Relaxed structures from a DFT study of one impact of a neutral 25 eV Ne atom on GaN(0001), with three Cl for every four top Ga atoms; incident along the normal, on a line that passes 1.42 Å from Cl 1.8 Å above the top and 0.16 Å from Ga 0.1 Å below the top

They can include metastable forms, forms that only their symmetry keeps from distorting, and reference structures, such as a clean host or a free molecule. Many lattices were held, and may come from another functional. Learned potentials proposed many of the starting structures, and made any amorphous part.

A slab (9 Cl, 72 Ga, 9 H and 72 N atoms), relaxed in r2SCAN with the first 33 atoms held:
162
Lattice="-5.5028 9.5311 0 -11.0056 0 0 0 0 30.7" pbc="T T F"
H -9.177 0.01 2
H -11.912 1.589 2
H -9.177 3.168 2
H -3.674 3.187 2
H -6.409 4.766 2
H -3.674 6.345 2
H -9.177 6.364 2
H -11.912 7.943 2
H -9.177 9.522 2
N -3.667 0.003 3.02
N -6.42 1.589 2.954
N -0.921 1.589 3.02
N -9.17 3.18 3.02
N -3.667 3.174 3.02
N -11.923 4.766 2.954
N -6.423 4.766 3.02
N -14.672 6.357 3.02
N -9.17 6.351 3.02
N -11.926 7.943 3.02
N -6.42 7.943 2.954
N -14.672 9.528 3.02
Ga -7.298 0.068 3.603
Ga -10.088 1.589 3.639
Ga -4.665 1.589 3.603
Ga -7.298 3.109 3.603
Ga -12.8 3.245 3.603
Ga -10.167 4.766 3.603
Ga -4.586 4.766 3.639
Ga -12.8 6.286 3.603
Ga -7.298 6.422 3.603
Ga -10.088 7.943 3.639
Ga -4.665 7.943 3.603
Ga -7.298 9.463 3.603
N -1.839 0.007 5.565
N -10.088 1.588 5.564
N -4.577 1.588 5.565
N -7.342 3.183 5.564
N -1.838 3.169 5.564
N -10.08 4.765 5.565
N -4.586 4.765 5.563
N -7.341 6.346 5.564
N -12.845 6.361 5.565
N -15.583 7.943 5.564
N -10.089 7.942 5.566
N -12.844 9.523 5.565
Ga -3.665 0.008 6.225
Ga -6.42 1.588 6.195
Ga -0.926 1.588 6.224
Ga -9.167 3.184 6.224
Ga -3.664 3.169 6.223
Ga -11.923 4.765 6.195
Ga -6.428 4.764 6.223
Ga -9.166 6.346 6.225
Ga -14.671 6.361 6.222
Ga -11.932 7.941 6.225
Ga -6.42 7.942 6.195
Ga -14.67 9.523 6.224
N -9.172 0.001 8.175
N -3.67 0.002 8.176
N -11.921 1.589 8.175
N -6.419 1.589 8.162
N -9.172 3.176 8.175
N -3.668 3.18 8.173
N -11.923 4.766 8.162
N -6.417 4.765 8.173
N -9.168 6.355 8.176
N -3.671 6.353 8.173
N -11.923 7.94 8.176
N -6.42 7.943 8.161
Ga -7.336 0.003 8.819
Ga -10.089 1.589 8.825
Ga -4.588 1.593 8.822
Ga -12.839 3.18 8.822
Ga -7.335 3.175 8.822
Ga -10.091 4.765 8.819
Ga -4.586 4.765 8.828
Ga -12.842 6.349 8.822
Ga -7.332 6.355 8.822
Ga -10.088 7.943 8.819
Ga -4.588 7.942 8.821
Ga -7.335 9.529 8.82
N -7.336 0 10.769
N -10.09 1.588 10.779
N -4.587 1.599 10.775
N -7.337 3.175 10.773
N -1.834 3.176 10.773
N -10.089 4.766 10.769
N -4.586 4.764 10.782
N -12.849 6.347 10.774
N -7.327 6.349 10.775
N -10.088 7.942 10.765
N -4.587 7.942 10.772
N -7.337 9.529 10.77
Ga -3.671 0.005 11.402
Ga -6.422 1.588 11.422
Ga -0.922 1.588 11.42
Ga -9.169 3.179 11.417
Ga -3.662 3.183 11.436
Ga -11.922 4.762 11.42
Ga -6.417 4.756 11.436
Ga -9.165 6.353 11.403
Ga -3.678 6.355 11.434
Ga -11.926 7.937 11.401
Ga -6.418 7.943 11.422
Ga -14.673 9.526 11.416
N -3.688 0.016 13.348
N -9.145 6.359 13.349
N -11.931 7.912 13.348
N -6.431 1.58 13.374
N -0.929 1.58 13.375
N -9.172 3.185 13.373
N -3.65 3.192 13.39
N -6.416 4.737 13.389
N -11.914 4.756 13.372
N -3.695 6.361 13.387
N -6.42 7.95 13.375
N -14.667 9.523 13.372
Ga -10.09 1.586 13.991
Ga -4.595 1.611 14.015
Ga -10.075 4.789 14.011
Ga -12.86 6.327 14.011
Ga -7.31 6.346 14.017
Ga -10.089 7.941 13.961
Ga -12.828 9.502 14.01
Ga -7.368 9.525 14.014
Ga -12.823 3.177 14.058
Ga -7.345 3.158 14.056
Ga -4.587 4.764 14.059
Ga -4.597 7.954 14.057
N -10.093 1.578 15.93
N -10.094 7.934 15.906
N -1.942 0 15.968
N -4.615 1.658 15.954
N -7.378 3.099 16.037
N -12.766 3.174 16.04
N -10.03 4.844 15.964
N -4.59 4.758 16.02
N -12.899 6.277 15.95
N -7.258 6.329 15.955
N -4.633 7.996 16.04
N -12.802 9.424 15.964
Ga -9.143 0.032 16.618
Ga -3.78 0.018 16.582
Ga -0.9 1.527 16.614
Ga -9.236 3.176 16.611
Ga -9.095 6.427 16.576
Ga -11.903 7.819 16.571
Ga -6.444 1.49 16.691
Ga -3.634 3.193 16.659
Ga -6.426 4.707 16.66
Ga -11.835 4.783 16.7
Ga -3.71 6.368 16.66
Ga -6.493 7.994 16.697
Cl -5.045 0.309 18.5
Cl -0.541 0.31 18.539
Cl -8.258 0.95 18.538
Cl -10.462 3.48 18.538
Cl -11.51 6.578 18.496
Cl -8.201 7.381 18.499
Cl -3.222 3.18 18.801
Cl -6.635 4.365 18.803
Cl -3.895 6.73 18.803
